Relaxed structures from a DFT study of SiHI adsorbed on Co/Si-terminated CoSi(100)

They can include metastable forms and reference structures, such as a clean host or a free molecule. Learned potentials proposed many of the starting structures, and made any amorphous part.

A slab (Co48HISi49), relaxed in rev-vdW-DF2 with the first 48 atoms held:
99
Lattice="12.4992 0 0 -3.1248 9.3744 0 0 0 22.5" pbc="T T F"
Co 0 2.219 6
Co 6.25 2.219 6
Co 3.125 5.344 6
Co 9.374 5.344 6
Co 0 8.469 6
Co 6.25 8.469 6
Si 0.983 0 6.055
Si 7.232 0 6.055
Si 4.107 3.125 6.055
Si 10.357 3.125 6.055
Si 0.983 6.25 6.055
Si 7.232 6.25 6.055
Si 4.687 0.58 6.874
Si 10.937 0.58 6.874
Co 2.468 1.562 6.929
Co 8.718 1.562 6.929
Si 1.562 3.704 6.874
Si 7.812 3.704 6.874
Co -0.657 4.687 6.929
Co 5.593 4.687 6.929
Si -1.562 6.829 6.874
Si 4.687 6.829 6.874
Co 2.468 7.812 6.929
Co 8.718 7.812 6.929
Co 4.687 2.468 8.21
Co 10.937 2.468 8.21
Co 1.562 5.593 8.21
Co 7.812 5.593 8.21
Co -1.562 8.718 8.21
Co 4.687 8.718 8.21
Si 0.58 1.562 8.264
Si 6.829 1.562 8.264
Si 3.704 4.687 8.264
Si 9.954 4.687 8.264
Si 0.58 7.812 8.264
Si 6.829 7.812 8.264
Co 5.344 0 9.139
Co 11.594 0 9.139
Si 3.125 0.983 9.084
Si 9.374 0.983 9.084
Co 2.219 3.125 9.139
Co 8.469 3.125 9.139
Si 0 4.107 9.084
Si 6.25 4.107 9.084
Co -0.906 6.25 9.139
Co 5.344 6.25 9.139
Si 3.125 7.232 9.084
Si 9.374 7.232 9.084
Co 0.01 2.21 10.424
Co 6.27 2.216 10.423
Co 3.144 5.339 10.416
Co 9.383 5.345 10.423
Co 0.009 8.483 10.422
Co 6.258 8.46 10.431
Si 0.982 0.006 10.488
Si 4.117 3.125 10.486
Si 10.354 3.124 10.498
Si 7.235 6.244 10.502
Si 0.986 6.257 10.468
Si 4.106 9.366 10.503
Si 4.709 0.586 11.3
Si 10.943 0.559 11.306
Co 8.735 1.531 11.316
Co 2.48 1.56 11.343
Si 1.578 3.674 11.298
Si 7.827 3.696 11.308
Co -0.668 4.69 11.309
Co 5.626 4.657 11.306
Si -1.547 6.818 11.313
Si 4.688 6.81 11.313
Co 2.482 7.779 11.33
Co 8.738 7.779 11.319
Co 4.742 2.498 12.605
Co 10.982 2.474 12.62
Co 1.613 5.56 12.552
Co 7.889 5.618 12.638
Co -1.54 8.735 12.602
Co 4.72 8.724 12.624
Si 0.579 7.874 12.733
Si 0.609 1.514 12.843
Si 3.731 4.657 12.817
Si 6.842 7.785 12.839
Si 6.861 1.542 12.873
Si 10.017 4.684 12.911
Co 8.472 3.075 13.4
Si 0.051 4.023 13.394
Co 5.329 6.181 13.414
Co 2.186 9.336 13.41
Co 8.46 9.299 13.423
Si 9.46 0.928 13.47
Si 3.218 0.967 13.496
Co 2.188 3.049 13.518
Si 6.354 4.069 13.471
Co -0.774 6.181 13.537
Si 9.498 7.184 13.478
Si 3.199 7.174 13.552
Si 1.171 6.271 14.797
H -0.737 6.379 15.069
I 1.983 3.774 15.979

A slab (Co48HISi49), relaxed in rev-vdW-DF2 with the first 48 atoms held:
99
Lattice="12.4992 0 0 -3.1248 9.3744 0 0 0 22.5" pbc="T T F"
Co 0 2.219 6
Co 6.25 2.219 6
Co 3.125 5.344 6
Co 9.374 5.344 6
Co 0 8.469 6
Co 6.25 8.469 6
Si 0.983 0 6.055
Si 7.232 0 6.055
Si 4.107 3.125 6.055
Si 10.357 3.125 6.055
Si 0.983 6.25 6.055
Si 7.232 6.25 6.055
Si 4.687 0.58 6.874
Si 10.937 0.58 6.874
Co 2.468 1.562 6.929
Co 8.718 1.562 6.929
Si 1.562 3.704 6.874
Si 7.812 3.704 6.874
Co -0.657 4.687 6.929
Co 5.593 4.687 6.929
Si -1.562 6.829 6.874
Si 4.687 6.829 6.874
Co 2.468 7.812 6.929
Co 8.718 7.812 6.929
Co 4.687 2.468 8.21
Co 10.937 2.468 8.21
Co 1.562 5.593 8.21
Co 7.812 5.593 8.21
Co -1.562 8.718 8.21
Co 4.687 8.718 8.21
Si 0.58 1.562 8.264
Si 6.829 1.562 8.264
Si 3.704 4.687 8.264
Si 9.954 4.687 8.264
Si 0.58 7.812 8.264
Si 6.829 7.812 8.264
Co 5.344 0 9.139
Co 11.594 0 9.139
Si 3.125 0.983 9.084
Si 9.374 0.983 9.084
Co 2.219 3.125 9.139
Co 8.469 3.125 9.139
Si 0 4.107 9.084
Si 6.25 4.107 9.084
Co -0.906 6.25 9.139
Co 5.344 6.25 9.139
Si 3.125 7.232 9.084
Si 9.374 7.232 9.084
Co 0.009 2.223 10.436
Co 6.258 2.215 10.423
Co 3.134 5.333 10.424
Co 9.387 5.347 10.422
Co 0.014 8.465 10.433
Co 6.265 8.462 10.429
Si 0.985 0.013 10.479
Si 7.238 -0.001 10.488
Si 4.104 3.123 10.494
Si 10.359 3.129 10.497
Si 0.988 6.239 10.488
Si 7.232 6.247 10.49
Si 4.695 0.575 11.303
Si 10.954 0.567 11.329
Co 2.482 1.534 11.319
Co 8.738 1.531 11.306
Si 1.557 3.692 11.316
Si 7.818 3.682 11.301
Co -0.657 4.692 11.34
Co 5.606 4.657 11.313
Si -1.541 6.833 11.285
Si 4.694 6.814 11.303
Co 2.507 7.782 11.293
Co 8.739 7.808 11.316
Co 4.728 2.49 12.612
Co 10.976 2.487 12.62
Co 1.594 5.6 12.617
Co 7.839 5.583 12.603
Co -1.497 8.732 12.643
Co 4.739 8.742 12.612
Si 6.856 1.548 12.842
Si 0.586 1.551 12.824
Si 3.721 4.663 12.841
Si 0.673 7.772 12.77
Si 6.838 7.786 12.824
Si 10.004 4.644 12.88
Co 2.184 3.073 13.424
Co 8.466 3.06 13.407
Co 5.328 6.19 13.406
Si 9.397 7.09 13.381
Co 2.216 9.322 13.398
Si 9.472 0.942 13.464
Si 3.22 0.954 13.496
Si 0.066 4.101 13.528
Si 6.337 4.052 13.476
Co -0.926 6.27 13.477
Si 3.22 7.199 13.478
Co 8.487 9.236 13.5
Si -1.094 8.052 14.829
H -0.078 8.531 15.831
I 9.233 9.049 16.013

A slab (Co48HISi49), relaxed in rev-vdW-DF2 with the first 48 atoms held:
99
Lattice="12.4992 0 0 -3.1248 9.3744 0 0 0 22.5" pbc="T T F"
Co 0 2.219 6
Co 6.25 2.219 6
Co 3.125 5.344 6
Co 9.374 5.344 6
Co 0 8.469 6
Co 6.25 8.469 6
Si 0.983 0 6.055
Si 7.232 0 6.055
Si 4.107 3.125 6.055
Si 10.357 3.125 6.055
Si 0.983 6.25 6.055
Si 7.232 6.25 6.055
Si 4.687 0.58 6.874
Si 10.937 0.58 6.874
Co 2.468 1.562 6.929
Co 8.718 1.562 6.929
Si 1.562 3.704 6.874
Si 7.812 3.704 6.874
Co -0.657 4.687 6.929
Co 5.593 4.687 6.929
Si -1.562 6.829 6.874
Si 4.687 6.829 6.874
Co 2.468 7.812 6.929
Co 8.718 7.812 6.929
Co 4.687 2.468 8.21
Co 10.937 2.468 8.21
Co 1.562 5.593 8.21
Co 7.812 5.593 8.21
Co -1.562 8.718 8.21
Co 4.687 8.718 8.21
Si 0.58 1.562 8.264
Si 6.829 1.562 8.264
Si 3.704 4.687 8.264
Si 9.954 4.687 8.264
Si 0.58 7.812 8.264
Si 6.829 7.812 8.264
Co 5.344 0 9.139
Co 11.594 0 9.139
Si 3.125 0.983 9.084
Si 9.374 0.983 9.084
Co 2.219 3.125 9.139
Co 8.469 3.125 9.139
Si 0 4.107 9.084
Si 6.25 4.107 9.084
Co -0.906 6.25 9.139
Co 5.344 6.25 9.139
Si 3.125 7.232 9.084
Si 9.374 7.232 9.084
Co 0.002 2.211 10.432
Co 6.27 2.215 10.433
Co 3.136 5.336 10.421
Co 9.379 5.351 10.434
Co 0.014 8.468 10.42
Co 6.262 8.47 10.418
Si 4.115 3.129 10.485
Si 10.355 3.128 10.493
Si 0.984 6.246 10.486
Si 7.23 6.255 10.503
Si -2.136 9.364 10.48
Si 4.112 9.373 10.495
Si 4.709 0.56 11.298
Si 10.94 0.586 11.306
Co 2.509 1.545 11.304
Co 8.757 1.542 11.323
Si 1.58 3.692 11.316
Si 7.819 3.695 11.313
Co -0.658 4.667 11.299
Co 5.608 4.653 11.315
Si -1.569 6.82 11.311
Si 4.692 6.802 11.303
Co 2.486 7.774 11.309
Co 8.715 7.815 11.341
Co 4.733 2.481 12.603
Co 1.602 5.604 12.599
Co 7.854 5.611 12.624
Co -1.518 8.724 12.601
Co 4.726 8.712 12.603
Si 0.65 1.504 12.706
Co 11.012 2.508 12.705
Si 0.617 7.784 12.844
Si 6.852 1.549 12.85
Si 3.714 4.636 12.884
Si 9.97 4.704 12.858
Si 6.873 7.784 12.879
Co 8.471 3.063 13.428
Si 0.068 4.112 13.443
Co -0.922 6.214 13.422
Co 5.335 6.183 13.401
Co 2.226 9.307 13.396
Co 11.602 -0.001 13.477
Si 3.247 0.904 13.461
Si 9.38 0.882 13.461
Co 2.206 2.983 13.477
Si 6.342 4.062 13.476
Si 3.218 7.167 13.472
Si 9.454 7.23 13.528
Si 11.378 1.723 14.864
I 1.315 2.73 15.897
H 10.583 2.145 16.066

A slab (Co48HISi49), relaxed in rev-vdW-DF2 with the first 48 atoms held:
99
Lattice="12.4992 0 0 -3.1248 9.3744 0 0 0 22.5" pbc="T T F"
Co 0 2.219 6
Co 6.25 2.219 6
Co 3.125 5.344 6
Co 9.374 5.344 6
Co 0 8.469 6
Co 6.25 8.469 6
Si 0.983 0 6.055
Si 7.232 0 6.055
Si 4.107 3.125 6.055
Si 10.357 3.125 6.055
Si 0.983 6.25 6.055
Si 7.232 6.25 6.055
Si 4.687 0.58 6.874
Si 10.937 0.58 6.874
Co 2.468 1.562 6.929
Co 8.718 1.562 6.929
Si 1.562 3.704 6.874
Si 7.812 3.704 6.874
Co -0.657 4.687 6.929
Co 5.593 4.687 6.929
Si -1.562 6.829 6.874
Si 4.687 6.829 6.874
Co 2.468 7.812 6.929
Co 8.718 7.812 6.929
Co 4.687 2.468 8.21
Co 10.937 2.468 8.21
Co 1.562 5.593 8.21
Co 7.812 5.593 8.21
Co -1.562 8.718 8.21
Co 4.687 8.718 8.21
Si 0.58 1.562 8.264
Si 6.829 1.562 8.264
Si 3.704 4.687 8.264
Si 9.954 4.687 8.264
Si 0.58 7.812 8.264
Si 6.829 7.812 8.264
Co 5.344 0 9.139
Co 11.594 0 9.139
Si 3.125 0.983 9.084
Si 9.374 0.983 9.084
Co 2.219 3.125 9.139
Co 8.469 3.125 9.139
Si 0 4.107 9.084
Si 6.25 4.107 9.084
Co -0.906 6.25 9.139
Co 5.344 6.25 9.139
Si 3.125 7.232 9.084
Si 9.374 7.232 9.084
Co 0.011 2.21 10.427
Co 6.26 2.23 10.43
Co 3.138 5.34 10.428
Co 9.391 5.34 10.421
Co 0.006 8.466 10.421
Co 6.258 8.464 10.429
Si 7.232 0.005 10.487
Si 4.109 3.13 10.495
Si 10.357 3.12 10.495
Si 0.98 6.244 10.489
Si 7.237 6.251 10.488
Si -2.139 9.372 10.498
Si 4.699 0.569 11.306
Si 10.941 0.565 11.306
Co 2.492 1.526 11.325
Co 8.727 1.534 11.317
Si 1.57 3.677 11.303
Si 7.827 3.708 11.299
Co -0.642 4.655 11.311
Co 5.603 4.689 11.346
Si -1.553 6.817 11.303
Si 4.702 6.82 11.309
Co 2.474 7.802 11.301
Co 8.746 7.784 11.304
Co 4.714 2.483 12.614
Co 10.977 2.481 12.612
Co 1.592 5.585 12.605
Co 7.866 5.617 12.607
Co -1.502 8.736 12.623
Co 4.761 8.726 12.636
Si 0.603 1.536 12.846
Si 6.831 1.615 12.783
Si 3.734 4.638 12.841
Si 6.877 7.77 12.824
Si 9.987 4.668 12.854
Si 0.614 7.802 12.856
Co 2.212 3.051 13.418
Co 8.448 3.087 13.407
Co -0.907 6.196 13.398
Si 3.135 7.122 13.385
Co 8.458 9.312 13.408
Si 3.25 0.927 13.499
Si 9.465 0.933 13.489
Si 0.085 4.052 13.471
Si 6.344 4.095 13.497
Co 5.3 6.196 13.511
Si 9.474 7.194 13.473
Co 2.294 9.29 13.464
Si 4.073 9.141 14.829
H 7.772 0.79 15.78
I 5.198 6.973 15.999

A slab (Co48HISi49), relaxed in rev-vdW-DF2 with the first 48 atoms held:
99
Lattice="12.4992 0 0 -3.1248 9.3744 0 0 0 22.5" pbc="T T F"
Co 0 2.219 6
Co 6.25 2.219 6
Co 3.125 5.344 6
Co 9.374 5.344 6
Co 0 8.469 6
Co 6.25 8.469 6
Si 0.983 0 6.055
Si 7.232 0 6.055
Si 4.107 3.125 6.055
Si 10.357 3.125 6.055
Si 0.983 6.25 6.055
Si 7.232 6.25 6.055
Si 4.687 0.58 6.874
Si 10.937 0.58 6.874
Co 2.468 1.562 6.929
Co 8.718 1.562 6.929
Si 1.562 3.704 6.874
Si 7.812 3.704 6.874
Co -0.657 4.687 6.929
Co 5.593 4.687 6.929
Si -1.562 6.829 6.874
Si 4.687 6.829 6.874
Co 2.468 7.812 6.929
Co 8.718 7.812 6.929
Co 4.687 2.468 8.21
Co 10.937 2.468 8.21
Co 1.562 5.593 8.21
Co 7.812 5.593 8.21
Co -1.562 8.718 8.21
Co 4.687 8.718 8.21
Si 0.58 1.562 8.264
Si 6.829 1.562 8.264
Si 3.704 4.687 8.264
Si 9.954 4.687 8.264
Si 0.58 7.812 8.264
Si 6.829 7.812 8.264
Co 5.344 0 9.139
Co 11.594 0 9.139
Si 3.125 0.983 9.084
Si 9.374 0.983 9.084
Co 2.219 3.125 9.139
Co 8.469 3.125 9.139
Si 0 4.107 9.084
Si 6.25 4.107 9.084
Co -0.906 6.25 9.139
Co 5.344 6.25 9.139
Si 3.125 7.232 9.084
Si 9.374 7.232 9.084
Co 0.009 2.218 10.424
Co 6.264 2.205 10.422
Co 3.142 5.344 10.42
Co 9.39 5.338 10.428
Co 0.011 8.48 10.439
Co 6.258 8.466 10.427
Si 0.986 0.011 10.506
Si 4.117 3.114 10.482
Si 10.357 3.117 10.492
Si 0.982 6.27 10.469
Si 7.238 6.251 10.491
Si 4.103 9.367 10.502
Si 4.694 0.561 11.318
Si 10.946 0.562 11.306
Co 8.736 1.53 11.316
Si 1.572 3.701 11.267
Si 7.821 3.688 11.302
Co -0.651 4.685 11.309
Co 5.636 4.656 11.291
Si -1.547 6.828 11.325
Si 4.692 6.822 11.309
Co 2.482 7.775 11.338
Co 8.737 7.786 11.307
Co 2.463 1.583 11.36
Co 4.733 2.473 12.603
Co 10.981 2.474 12.62
Co 1.597 5.557 12.584
Co 7.865 5.62 12.618
Co 4.723 8.729 12.623
Co -1.519 8.752 12.632
Si 3.786 4.647 12.728
Si 6.849 1.531 12.846
Si 9.964 4.66 12.818
Si 0.592 7.78 12.834
Si 0.635 1.534 12.913
Si 6.851 7.794 12.853
Co 8.458 3.063 13.405
Si 0.039 4.007 13.394
Co 5.331 6.182 13.405
Co 2.186 9.315 13.438
Co 8.464 9.317 13.411
Si 9.467 0.926 13.472
Si 3.204 0.975 13.516
Co 2.227 3.149 13.55
Si 6.351 4.065 13.471
Co -0.901 6.123 13.49
Si 3.21 7.187 13.549
Si 9.47 7.2 13.457
Si 2.203 5.088 14.853
H 2.261 3.248 15.106
I -0.351 5.704 15.992
